Relaxed structures: Pm-3m NiAl(110) on Pca21 HfO2(110)

3 cells of NiAl(110) on 1 of HfO2(110), with [1-11] along [001]; the film is strained by +3.5% and +1.8% in the plane and −1.3% along its normal. The learned potential PET-MAD placed the film on the substrate, for up to three pairs of terminations. DFT then relaxed up to 6 Å on each side of the interface, with the rest of the substrate held and the rest of the film rigid, and the same atoms of each slab alone.

The interface (18 Al, 20 Hf, 18 Ni and 40 O atoms), relaxed in r2SCAN+rVV10:
96
Lattice="5.0371 0 0 0 7.2403 0 0 0 43.2" pbc="T T F"
O 3.401 0.472 7.301
O 1.214 3.314 7.269
O 3.82 3.242 7.445
Hf 4.978 1.577 7.746
Hf 0.032 4.904 7.713
O 0.848 6.813 7.792
O 3.265 5.319 8.604
Hf 2.527 3.36 9.023
Hf 2.541 7.155 9.045
O 1.272 1.675 9.371
O 3.815 1.631 9.48
O 0.751 4.509 9.473
O 1.259 6.786 10.846
O 3.223 3.944 10.893
O 3.778 6.698 10.987
Hf 0.021 1.244 11.159
Hf 5.015 5.037 11.306
O 0.703 3.073 11.755
O 3.213 1.577 12.199
Hf 2.522 6.875 12.705
Hf 2.522 3.377 12.833
O 1.261 5.201 12.979
O 0.694 0.687 13.053
O 3.779 5.086 13.089
O 3.213 0.195 14.529
O 1.261 3.036 14.494
O 3.779 2.921 14.604
Hf 0.003 4.745 14.75
Hf 0.003 1.247 14.878
O 0.694 6.545 15.384
O 3.213 5.05 15.816
Hf 2.522 3.107 16.322
Hf 2.522 6.85 16.45
O 1.261 1.434 16.596
O 3.779 1.319 16.706
O 0.694 4.16 16.671
O 3.213 3.668 18.147
O 1.261 6.509 18.111
O 3.779 6.394 18.222
Hf 0.003 0.978 18.367
Hf 0.003 4.721 18.495
O 0.69 2.775 18.997
O 3.208 1.281 19.422
Hf 2.514 6.573 19.919
Hf 2.517 3.082 20.068
O 1.255 4.912 20.213
O 0.709 0.401 20.313
O 3.779 4.785 20.33
O 1.253 2.766 21.725
O 3.253 7.129 21.741
O 3.763 2.606 21.826
Hf 5.003 4.426 22.023
Hf 0.005 0.988 22.144
O 0.67 6.221 22.656
O 3.157 4.745 23.034
Hf 2.472 6.604 23.541
Hf 2.489 2.823 23.574
O 1.314 1.121 23.732
O 0.587 3.705 23.932
O 3.776 1.044 23.973
Al 0.404 3.636 25.735
Al 3.881 1.111 25.821
Ni 1.343 1.045 25.941
Ni 2.947 3.485 26.163
Al 2.125 5.861 26.242
Ni 4.615 5.958 26.183
Al 2.098 2.254 27.948
Ni 4.659 2.313 27.89
Ni 1.231 4.602 28.03
Al 3.806 4.719 28.037
Al 0.5 7.17 27.977
Ni 3.056 7.229 27.997
Ni 1.322 1.094 29.963
Al 3.841 1.115 29.973
Al 0.423 3.477 29.985
Ni 2.931 3.495 29.964
Al 2.147 5.926 29.954
Ni 4.685 5.918 29.968
Al 2.128 2.304 31.966
Ni 4.645 2.305 31.978
Ni 1.287 4.719 31.978
Al 3.807 4.718 31.966
Al 0.449 7.131 31.966
Ni 2.966 7.132 31.978
Ni 1.29 1.097 33.917
Ni 2.969 3.51 33.917
Ni 4.648 5.924 33.917
Al 3.807 1.097 33.967
Al 0.449 3.51 33.967
Al 2.128 5.923 33.967
Ni 4.649 2.303 35.852
Ni 1.291 4.716 35.852
Ni 2.97 7.13 35.852
Al 2.13 2.304 35.974
Al 3.809 4.718 35.974
Al 0.451 7.131 35.974

The slab of Pca21 HfO2(110) alone (20 Hf and 40 O atoms), relaxed in r2SCAN+rVV10:
60
Lattice="5.0371 0 0 0 7.2403 0 0 0 30.24" pbc="T T F"
O 3.401 0.472 6.821
O 1.214 3.314 6.789
O 3.82 3.242 6.964
Hf 0.032 4.904 7.232
Hf 4.978 1.577 7.266
O 0.848 6.813 7.312
O 3.265 5.319 8.123
Hf 2.527 3.36 8.542
Hf 2.541 7.155 8.564
O 1.272 1.675 8.89
O 3.815 1.631 8.999
O 0.751 4.509 8.992
O 3.223 3.944 10.413
O 1.259 6.786 10.365
O 3.778 6.698 10.506
Hf 0.021 1.244 10.678
Hf 5.015 5.037 10.825
O 0.703 3.073 11.274
O 3.213 1.577 11.718
Hf 2.522 6.875 12.225
Hf 2.522 3.377 12.352
O 1.261 5.201 12.498
O 0.694 0.687 12.573
O 3.779 5.086 12.608
O 3.213 0.195 14.049
O 1.261 3.036 14.014
O 3.779 2.921 14.124
Hf 0.003 4.745 14.269
Hf 0.003 1.247 14.397
O 0.694 6.545 14.903
O 3.213 5.05 15.336
Hf 2.522 3.107 15.842
Hf 2.522 6.85 15.969
O 1.261 1.434 16.115
O 3.779 1.319 16.225
O 0.694 4.16 16.19
O 1.261 6.509 17.631
O 3.213 3.668 17.666
O 3.779 6.394 17.741
Hf 0.003 0.978 17.887
Hf 0.003 4.721 18.014
O 0.697 2.779 18.502
O 3.214 1.281 18.955
Hf 2.499 6.558 19.415
Hf 2.538 3.105 19.56
O 1.26 4.897 19.726
O 0.699 0.407 19.821
O 3.777 4.804 19.873
O 1.289 2.728 21.233
O 3.258 7.082 21.245
O 3.786 2.668 21.344
Hf 0.001 0.988 21.692
Hf 0.022 4.439 21.664
O 0.744 6.273 22.108
O 3.365 4.779 22.897
Hf 2.453 2.774 22.971
Hf 2.538 6.679 23.007
O 1.296 1.114 23.257
O 3.73 1.018 23.447
O 0.883 3.885 23.413

The strained slab of Pm-3m NiAl(110) alone (18 Al and 18 Ni atoms), relaxed in r2SCAN+rVV10:
36
Lattice="5.0371 0 0 0 7.2403 0 0 0 23.04" pbc="T T F"
Al 3.809 1.063 6.494
Al 0.451 3.476 6.495
Al 2.13 5.89 6.495
Ni 1.29 1.062 6.641
Ni 2.97 3.476 6.641
Ni 4.649 5.89 6.641
Al 2.13 2.269 8.517
Al 3.809 4.683 8.517
Al 0.451 7.096 8.517
Ni 4.649 2.269 8.552
Ni 1.29 4.682 8.552
Ni 2.97 7.096 8.552
Ni 1.291 1.062 10.506
Al 3.809 1.062 10.52
Al 0.451 3.475 10.52
Ni 2.969 3.476 10.506
Al 2.13 5.889 10.52
Ni 4.649 5.889 10.506
Al 2.131 2.268 12.508
Ni 4.647 2.269 12.519
Ni 1.289 4.683 12.519
Al 3.81 4.681 12.508
Al 0.452 7.095 12.508
Ni 2.969 7.096 12.519
Ni 1.293 1.06 14.458
Al 3.81 1.06 14.508
Al 0.452 3.473 14.508
Ni 2.972 3.474 14.458
Al 2.131 5.887 14.508
Ni 4.651 5.887 14.458
Ni 4.652 2.267 16.394
Ni 1.294 4.68 16.394
Ni 2.973 7.093 16.394
Al 2.132 2.268 16.516
Al 3.811 4.681 16.516
Al 0.453 7.094 16.516

The interface (18 Al, 20 Hf, 18 Ni and 40 O atoms), relaxed in r2SCAN+rVV10:
96
Lattice="5.0371 0 0 0 7.2403 0 0 0 43.2" pbc="T T F"
O 2.795 5.448 6.939
Hf 2.341 3.586 7.705
O 1.345 1.646 7.826
O 3.802 1.599 7.823
Hf 2.594 7.216 7.873
O 0.573 4.338 7.985
O 1.236 6.777 9.326
Hf 0.006 1.331 9.449
O 3.14 4.017 9.411
O 3.785 6.713 9.48
Hf 0.004 5.002 9.766
O 0.665 3.06 10.287
O 3.188 1.602 10.642
Hf 2.492 6.926 11.225
Hf 2.506 3.368 11.355
O 0.689 0.696 11.532
O 1.266 5.207 11.479
O 3.778 5.075 11.581
O 3.213 0.195 13.029
O 1.261 3.036 12.993
O 3.779 2.921 13.104
Hf 0.003 4.745 13.249
Hf 0.003 1.247 13.377
O 0.694 6.545 13.883
O 3.213 5.05 14.316
Hf 2.522 3.107 14.822
Hf 2.522 6.85 14.949
O 1.261 1.434 15.095
O 3.779 1.319 15.205
O 0.694 4.16 15.17
O 3.213 3.668 16.646
O 1.261 6.509 16.611
O 3.779 6.394 16.721
Hf 0.003 0.978 16.866
Hf 0.003 4.721 16.994
O 0.694 2.778 17.5
O 3.213 1.283 17.933
Hf 2.522 6.581 18.439
Hf 2.522 3.083 18.567
O 1.261 4.907 18.712
O 0.694 0.393 18.787
O 3.779 4.792 18.823
O 1.268 2.741 20.235
O 3.774 2.624 20.341
O 3.203 7.14 20.267
Hf 5.028 4.433 20.466
Hf 5.027 0.975 20.582
O 0.636 6.232 21.152
O 3.13 4.723 21.483
Hf 2.51 2.884 22.161
Hf 2.503 6.554 22.178
O 1.251 1.126 22.292
O 0.65 3.804 22.397
O 3.713 1.125 22.461
O 3.903 6.085 23.581
Hf 5.024 0.522 23.894
O 1.354 6.235 24.001
O 3.049 3.604 24.089
Hf 4.979 4.452 24.151
O 0.309 2.328 24.708
Al 2.876 3.945 26.099
Al 1.566 6.417 26.083
Al 4.851 1.799 26.407
Ni 4.053 6.588 26.442
Ni 2.412 1.453 26.525
Ni 0.427 4.33 26.632
Ni 0.707 0.475 28.333
Al 1.473 2.903 28.306
Ni 3.948 3.011 28.302
Ni 2.272 5.358 28.326
Al 3.211 0.489 28.417
Al 4.755 5.442 28.469
Ni 2.319 1.748 30.313
Al 4.839 1.749 30.326
Ni 0.631 4.143 30.32
Al 3.136 4.156 30.347
Al 1.481 6.564 30.366
Ni 3.993 6.588 30.414
Ni 0.625 0.533 32.363
Al 3.145 0.534 32.351
Al 1.466 2.947 32.351
Ni 3.983 2.946 32.363
Ni 2.304 5.36 32.363
Al 4.824 5.361 32.351
Ni 2.307 1.742 34.302
Ni 0.628 4.155 34.302
Ni 3.986 6.568 34.302
Al 4.824 1.742 34.352
Al 3.145 4.155 34.352
Al 1.466 6.569 34.352
Ni 0.629 0.535 36.237
Ni 3.987 2.949 36.237
Ni 2.308 5.362 36.237
Al 3.147 0.534 36.359
Al 1.468 2.948 36.359
Al 4.826 5.361 36.359

The slab of Pca21 HfO2(110) alone (20 Hf and 40 O atoms), relaxed in r2SCAN+rVV10:
60
Lattice="5.0371 0 0 0 7.2403 0 0 0 32" pbc="T T F"
O 2.795 5.448 7.035
Hf 2.341 3.586 7.801
O 1.345 1.646 7.922
O 3.802 1.599 7.919
Hf 2.594 7.216 7.969
O 0.573 4.338 8.081
O 1.236 6.777 9.422
Hf 0.006 1.331 9.545
O 3.14 4.017 9.507
O 3.785 6.713 9.576
Hf 0.004 5.002 9.862
O 0.665 3.06 10.383
O 3.188 1.602 10.738
Hf 2.492 6.926 11.32
Hf 2.506 3.368 11.451
O 0.689 0.696 11.628
O 1.266 5.207 11.574
O 3.778 5.075 11.676
O 3.213 0.195 13.125
O 1.261 3.036 13.089
O 3.779 2.921 13.2
Hf 0.003 4.745 13.345
Hf 0.003 1.247 13.473
O 0.694 6.545 13.979
O 3.213 5.05 14.411
Hf 2.522 3.107 14.918
Hf 2.522 6.85 15.045
O 1.261 1.434 15.191
O 3.779 1.319 15.301
O 0.694 4.16 15.266
O 3.213 3.668 16.742
O 1.261 6.509 16.706
O 3.779 6.394 16.817
Hf 0.003 0.978 16.962
Hf 0.003 4.721 17.09
O 0.694 2.778 17.596
O 3.213 1.283 18.029
Hf 2.522 6.581 18.535
Hf 2.522 3.083 18.662
O 1.261 4.907 18.808
O 0.694 0.393 18.883
O 3.779 4.792 18.918
O 1.259 2.744 20.322
O 3.785 2.618 20.428
O 3.2 7.14 20.376
Hf 5.025 4.46 20.554
Hf 5.017 0.91 20.686
O 0.653 6.226 21.273
O 3.17 4.763 21.597
Hf 2.528 2.822 22.149
O 1.273 1.112 22.431
O 0.619 3.796 22.486
Hf 2.532 6.488 22.451
O 3.761 1.053 22.581
O 3.104 3.518 23.907
Hf 0.076 0.609 24.03
O 1.277 6.208 24.073
O 3.861 6.182 24.062
Hf 4.888 4.25 24.2
O 0.285 2.382 24.949
